Relaxed structures from a DFT study of GeH4 adsorbed on amorphous SiO2 with 4.1 Si-CH3 per nm²

They can include metastable forms and reference structures, such as a clean host or a free molecule. Learned potentials proposed many of the starting structures, and made any amorphous part.

A slab (C6GeH28O54Si29), relaxed in r2SCAN+rVV10 with the first 34 atoms held:
118
Lattice="12.0481 0 0 -0.1842 12.0409 0 0 0 28" pbc="T T F"
H 6.495 8.504 5
H 1.397 2.37 5.221
H 5.891 4.253 5.189
H 11.44 11.547 5.236
O 0.269 11.591 5.618
O 0.771 2.226 5.933
O 8.161 3.645 6.092
H 10.633 4.226 6.212
Si 6.606 3.958 6.436
Si 6.571 8.685 6.449
Si 0.771 0.764 6.654
O 7.192 10.182 6.744
H 2.94 4.14 6.884
Si 9.444 3.98 7.027
O 5.941 2.668 7.147
O 7.549 7.546 7.092
O 5.076 8.57 7.086
O 2.237 0.405 7.21
O 6.488 5.182 7.481
O 9.145 0.083 7.704
O 11.695 0.874 7.784
O 9.067 5.368 7.81
O 3.884 10.753 7.875
O 9.703 2.679 7.951
Si 7.654 6.183 7.968
Si 7.948 10.878 8
Si 3.326 0.06 8.346
Si 10.2 1.178 8.301
Si 4.285 9.267 8.312
O 8.806 9.659 8.647
O 2.967 8.441 8.835
O 6.863 11.426 9.101
O 5.329 9.28 9.562
O 2.308 11.819 9.685
Si 2.996 4.308 8.334
O 2.993 5.902 8.482
O 4.47 1.164 8.659
Si 5.356 2.518 8.667
O 4.362 3.742 8.986
O 1.771 3.638 9.163
O 7.329 6.456 9.526
Si 2.849 7.032 9.597
O 6.511 2.625 9.818
O 10.336 1.087 9.901
Si 9.223 9.485 10.204
O 1.422 6.817 10.343
O 10.703 10.045 10.435
O 11.705 3.278 10.582
O 4.145 7.033 10.588
Si 1.275 3.344 10.678
O 9.042 7.974 10.716
Si 7.105 11.456 10.711
O 9.018 3.141 10.822
Si 10.441 2.333 10.934
Si 4.981 8.401 10.918
Si 7.572 2.408 11.027
Si 7.703 7.088 10.963
Si 2.024 0.322 11.128
O 7.924 0.841 11.062
O 8.203 10.356 11.093
O 1.97 1.957 11.194
O 0.339 11.857 11.353
O 6.423 7.96 11.514
O 1.661 4.595 11.678
Si 11.461 10.607 11.744
O 5.886 11.226 11.747
Si 1.175 6.158 11.812
O 3.971 9.259 11.848
O 8.062 5.987 12.067
O 0.343 9.359 12.182
O 2.794 11.677 12.249
O 10.744 1.768 12.405
O 7.06 2.723 12.541
O 11.727 6.201 12.451
O 1.958 7.205 12.802
Si 3.383 10.317 12.931
O 10.418 11.188 12.861
H 4.122 2.822 13.162
H 10.411 4.323 13.153
H 8.94 3.44 13.288
Si 1.167 8.555 13.322
Si 5.997 11.193 13.409
Si 10.327 0.647 13.501
Si 8.573 5.836 13.618
C 9.495 4.242 13.74
H 7.097 9.069 13.709
H 8.313 10.335 13.713
O 8.766 0.962 13.84
O 6.217 0.673 13.936
Si 7.36 1.806 13.896
O 2.267 9.591 13.862
O 4.564 10.67 13.947
Si 11.32 6.659 14.006
O 9.726 6.961 13.991
C 7.31 10.084 14.047
H 1.797 2.654 14.058
Ge 3.209 3.152 14.329
H 6.307 5.398 14.445
O 0.058 8.053 14.381
H 3.173 4.661 14.542
H 6.73 7.1 14.603
C 7.111 6.084 14.719
H 0.35 0.624 14.807
H 9.766 3.969 14.757
H -0.046 4.416 14.87
C 11.343 0.804 15.023
H 7.284 10.093 15.14
C 11.933 5.433 15.253
H 11.252 1.799 15.463
C 7.17 2.739 15.469
H 6.177 3.189 15.515
H 3.729 2.486 15.597
H 0.883 5.744 15.566
H 7.906 3.511 15.662
H 11.028 0.072 15.77
H 7.351 5.935 15.773
H 11.301 5.422 16.144
H 7.224 2.003 16.276

A slab (C6GeH28O54Si29), relaxed in r2SCAN+rVV10 with the first 34 atoms held:
118
Lattice="12.0481 0 0 -0.1842 12.0409 0 0 0 28" pbc="T T F"
H 6.495 8.504 5
H 1.397 2.37 5.221
H 5.891 4.253 5.189
H 11.44 11.547 5.236
O 0.269 11.591 5.618
O 0.771 2.226 5.933
O 8.161 3.645 6.092
H 10.633 4.226 6.212
Si 6.606 3.958 6.436
Si 6.571 8.685 6.449
Si 0.771 0.764 6.654
O 7.192 10.182 6.744
H 2.94 4.14 6.884
Si 9.444 3.98 7.027
O 5.941 2.668 7.147
O 7.549 7.546 7.092
O 5.076 8.57 7.086
O 2.237 0.405 7.21
O 6.488 5.182 7.481
O 9.145 0.083 7.704
O 11.695 0.874 7.784
O 9.067 5.368 7.81
O 3.884 10.753 7.875
O 9.703 2.679 7.951
Si 7.654 6.183 7.968
Si 7.948 10.878 8
Si 3.326 0.06 8.346
Si 10.2 1.178 8.301
Si 4.285 9.267 8.312
O 8.806 9.659 8.647
O 2.967 8.441 8.835
O 6.863 11.426 9.101
O 5.329 9.28 9.562
O 2.308 11.819 9.685
Si 2.996 4.307 8.335
O 2.989 5.901 8.484
O 4.469 1.164 8.659
Si 5.356 2.518 8.667
O 4.364 3.743 8.986
O 1.773 3.635 9.166
O 7.329 6.456 9.527
Si 2.848 7.033 9.598
O 6.511 2.624 9.817
O 10.334 1.086 9.901
Si 9.223 9.484 10.203
O 1.419 6.823 10.342
O 10.704 10.044 10.434
O 11.706 3.275 10.583
O 4.144 7.032 10.587
Si 1.276 3.344 10.682
O 9.043 7.974 10.716
Si 7.105 11.454 10.711
O 9.018 3.139 10.823
Si 10.441 2.331 10.935
Si 4.981 8.401 10.918
Si 7.571 2.406 11.027
Si 7.704 7.088 10.963
Si 2.025 0.323 11.128
O 7.923 0.839 11.065
O 8.205 10.356 11.093
O 1.972 1.957 11.2
O 0.339 11.858 11.354
O 6.423 7.96 11.513
O 1.655 4.6 11.677
Si 11.46 10.608 11.743
O 5.886 11.22 11.745
Si 1.169 6.161 11.809
O 3.97 9.258 11.847
O 8.063 5.988 12.068
O 0.343 9.361 12.183
O 2.795 11.678 12.25
O 10.744 1.767 12.406
O 11.72 6.207 12.447
O 7.057 2.721 12.541
O 1.953 7.204 12.803
Si 3.383 10.315 12.931
O 10.415 11.188 12.857
H 10.409 4.318 13.166
H 4.069 2.867 13.263
H 8.934 3.442 13.288
Si 1.165 8.556 13.323
Si 6 11.185 13.407
Si 10.328 0.647 13.502
Si 8.571 5.836 13.621
C 9.488 4.24 13.746
H 7.105 9.062 13.704
H 8.316 10.331 13.707
O 8.768 0.966 13.846
O 6.222 0.665 13.934
Si 7.359 1.805 13.895
O 2.267 9.591 13.862
O 4.566 10.665 13.946
H 1.707 2.73 14.046
Si 11.319 6.66 14.005
O 9.724 6.959 13.997
C 7.315 10.077 14.043
H 6.303 5.402 14.44
O 0.055 8.055 14.382
Ge 3.167 2.695 14.473
H 6.729 7.103 14.608
C 7.107 6.085 14.719
H 0.351 0.581 14.803
H 9.75 3.964 14.765
H -0.059 4.411 14.864
C 11.35 0.794 15.021
H 7.292 10.084 15.136
H 3.459 1.375 15.166
C 11.941 5.43 15.244
H 11.289 1.795 15.451
C 7.149 2.739 15.465
H 6.154 3.187 15.494
H 3.411 3.841 15.452
H 0.901 5.727 15.539
H 7.878 3.517 15.662
H 11.017 0.078 15.776
H 7.344 5.931 15.773
H 11.326 5.43 16.147
H 7.198 2.008 16.276

A slab (C6GeH28O54Si29), relaxed in r2SCAN+rVV10 with the first 34 atoms held:
118
Lattice="12.0481 0 0 -0.1842 12.0409 0 0 0 28" pbc="T T F"
H 6.495 8.504 5
H 1.397 2.37 5.221
H 5.891 4.253 5.189
H 11.44 11.547 5.236
O 0.269 11.591 5.618
O 0.771 2.226 5.933
O 8.161 3.645 6.092
H 10.633 4.226 6.212
Si 6.606 3.958 6.436
Si 6.571 8.685 6.449
Si 0.771 0.764 6.654
O 7.192 10.182 6.744
H 2.94 4.14 6.884
Si 9.444 3.98 7.027
O 5.941 2.668 7.147
O 7.549 7.546 7.092
O 5.076 8.57 7.086
O 2.237 0.405 7.21
O 6.488 5.182 7.481
O 9.145 0.083 7.704
O 11.695 0.874 7.784
O 9.067 5.368 7.81
O 3.884 10.753 7.875
O 9.703 2.679 7.951
Si 7.654 6.183 7.968
Si 7.948 10.878 8
Si 3.326 0.06 8.346
Si 10.2 1.178 8.301
Si 4.285 9.267 8.312
O 8.806 9.659 8.647
O 2.967 8.441 8.835
O 6.863 11.426 9.101
O 5.329 9.28 9.562
O 2.308 11.819 9.685
Si 2.996 4.307 8.335
O 2.991 5.901 8.482
O 4.469 1.164 8.659
Si 5.356 2.518 8.666
O 4.363 3.743 8.986
O 1.773 3.636 9.167
O 7.33 6.456 9.527
Si 2.849 7.032 9.597
O 6.513 2.624 9.815
O 10.335 1.087 9.901
Si 9.223 9.485 10.203
O 1.42 6.821 10.34
O 10.704 10.046 10.435
O 11.707 3.275 10.585
O 4.144 7.032 10.587
Si 1.278 3.344 10.683
O 9.043 7.974 10.716
Si 7.105 11.455 10.711
O 9.018 3.14 10.824
Si 10.442 2.332 10.936
Si 4.98 8.401 10.918
Si 7.571 2.407 11.026
Si 7.703 7.088 10.964
Si 2.024 0.322 11.128
O 7.923 0.84 11.064
O 8.205 10.356 11.093
O 1.974 1.957 11.2
O 0.338 11.86 11.354
O 6.423 7.96 11.514
O 1.658 4.6 11.678
Si 11.459 10.61 11.745
O 5.885 11.22 11.744
Si 1.17 6.161 11.808
O 3.968 9.257 11.846
O 8.063 5.989 12.07
O 0.341 9.363 12.185
O 2.794 11.676 12.25
O 10.742 1.768 12.408
O 11.721 6.206 12.445
O 7.054 2.723 12.538
O 1.953 7.206 12.801
Si 3.382 10.315 12.931
O 10.413 11.191 12.858
H 10.404 4.318 13.17
H 4.054 2.844 13.278
H 8.928 3.444 13.29
Si 1.164 8.556 13.323
Si 5.998 11.187 13.406
Si 10.323 0.648 13.504
Si 8.569 5.84 13.623
C 9.483 4.242 13.75
H 7.107 9.067 13.704
H 8.316 10.339 13.71
O 8.762 0.97 13.845
O 6.216 0.668 13.93
Si 7.353 1.807 13.893
O 2.266 9.591 13.863
O 4.566 10.662 13.945
H 1.688 2.725 14.049
Si 11.321 6.658 14.003
O 9.726 6.959 13.998
C 7.315 10.082 14.045
H 6.3 5.41 14.448
O 0.055 8.054 14.382
Ge 3.146 2.648 14.478
H 6.727 7.112 14.6
C 7.106 6.095 14.719
H 0.34 0.594 14.819
H 9.744 3.965 14.769
H 11.969 4.404 14.875
C 11.335 0.792 15.03
H 3.412 1.301 15.13
H 7.289 10.089 15.137
C 11.952 5.429 15.238
H 11.258 1.789 15.469
C 7.133 2.742 15.461
H 6.132 3.176 15.49
H 3.408 3.755 15.495
H 0.927 5.712 15.497
H 7.851 3.531 15.657
H 11.003 0.065 15.774
H 7.344 5.951 15.775
H 11.366 5.459 16.16
H 7.192 2.013 16.272

A slab (C6GeH28O54Si29), relaxed in r2SCAN+rVV10 with the first 34 atoms held:
118
Lattice="12.0481 0 0 -0.1842 12.0409 0 0 0 28" pbc="T T F"
H 6.495 8.504 5
H 1.397 2.37 5.221
H 5.891 4.253 5.189
H 11.44 11.547 5.236
O 0.269 11.591 5.618
O 0.771 2.226 5.933
O 8.161 3.645 6.092
H 10.633 4.226 6.212
Si 6.606 3.958 6.436
Si 6.571 8.685 6.449
Si 0.771 0.764 6.654
O 7.192 10.182 6.744
H 2.94 4.14 6.884
Si 9.444 3.98 7.027
O 5.941 2.668 7.147
O 7.549 7.546 7.092
O 5.076 8.57 7.086
O 2.237 0.405 7.21
O 6.488 5.182 7.481
O 9.145 0.083 7.704
O 11.695 0.874 7.784
O 9.067 5.368 7.81
O 3.884 10.753 7.875
O 9.703 2.679 7.951
Si 7.654 6.183 7.968
Si 7.948 10.878 8
Si 3.326 0.06 8.346
Si 10.2 1.178 8.301
Si 4.285 9.267 8.312
O 8.806 9.659 8.647
O 2.967 8.441 8.835
O 6.863 11.426 9.101
O 5.329 9.28 9.562
O 2.308 11.819 9.685
Si 2.996 4.308 8.335
O 2.991 5.901 8.482
O 4.469 1.164 8.659
Si 5.356 2.518 8.666
O 4.363 3.743 8.986
O 1.773 3.637 9.166
O 7.33 6.456 9.527
Si 2.848 7.032 9.597
O 6.513 2.624 9.814
O 10.335 1.087 9.901
Si 9.223 9.485 10.203
O 1.42 6.821 10.34
O 10.703 10.046 10.435
O 11.707 3.275 10.585
O 4.144 7.032 10.587
Si 1.278 3.345 10.683
O 9.042 7.974 10.716
Si 7.105 11.455 10.711
O 9.018 3.14 10.823
Si 10.441 2.332 10.936
Si 4.98 8.401 10.918
Si 7.571 2.407 11.026
Si 7.703 7.088 10.964
Si 2.024 0.323 11.128
O 7.923 0.84 11.064
O 8.204 10.356 11.093
O 1.974 1.957 11.199
O 0.338 11.86 11.354
O 6.423 7.961 11.514
O 1.657 4.6 11.678
Si 11.458 10.61 11.745
O 5.885 11.22 11.744
Si 1.17 6.161 11.808
O 3.968 9.258 11.846
O 8.063 5.99 12.071
O 0.341 9.364 12.185
O 2.794 11.677 12.251
O 10.742 1.769 12.408
O 11.721 6.207 12.445
O 7.054 2.723 12.537
O 1.953 7.206 12.801
Si 3.382 10.315 12.931
O 10.413 11.192 12.858
H 10.403 4.32 13.17
H 4.055 2.851 13.27
H 8.927 3.446 13.291
Si 1.164 8.557 13.323
Si 5.998 11.187 13.406
Si 10.323 0.649 13.503
Si 8.569 5.841 13.624
H 7.11 9.068 13.699
H 8.317 10.341 13.711
O 8.763 0.97 13.845
C 9.483 4.243 13.75
O 6.217 0.668 13.93
Si 7.353 1.808 13.892
O 2.266 9.591 13.863
O 4.566 10.663 13.945
Si 11.321 6.659 14.003
O 9.727 6.96 13.997
C 7.316 10.082 14.043
H 1.692 2.728 14.05
O 0.056 8.054 14.382
Ge 3.152 2.664 14.475
H 6.299 5.418 14.451
H 6.733 7.118 14.606
C 7.108 6.099 14.722
H 0.34 0.598 14.818
H 9.745 3.967 14.77
H 11.968 4.405 14.875
C 11.335 0.794 15.029
H 3.427 1.325 15.141
H 7.288 10.086 15.136
C 11.951 5.43 15.239
H 11.257 1.79 15.469
C 7.132 2.744 15.459
H 6.133 3.183 15.484
H 3.411 3.784 15.479
H 0.926 5.712 15.497
H 7.853 3.529 15.659
H 11.005 0.066 15.773
H 7.346 5.951 15.777
H 11.365 5.46 16.16
H 7.183 2.014 16.271
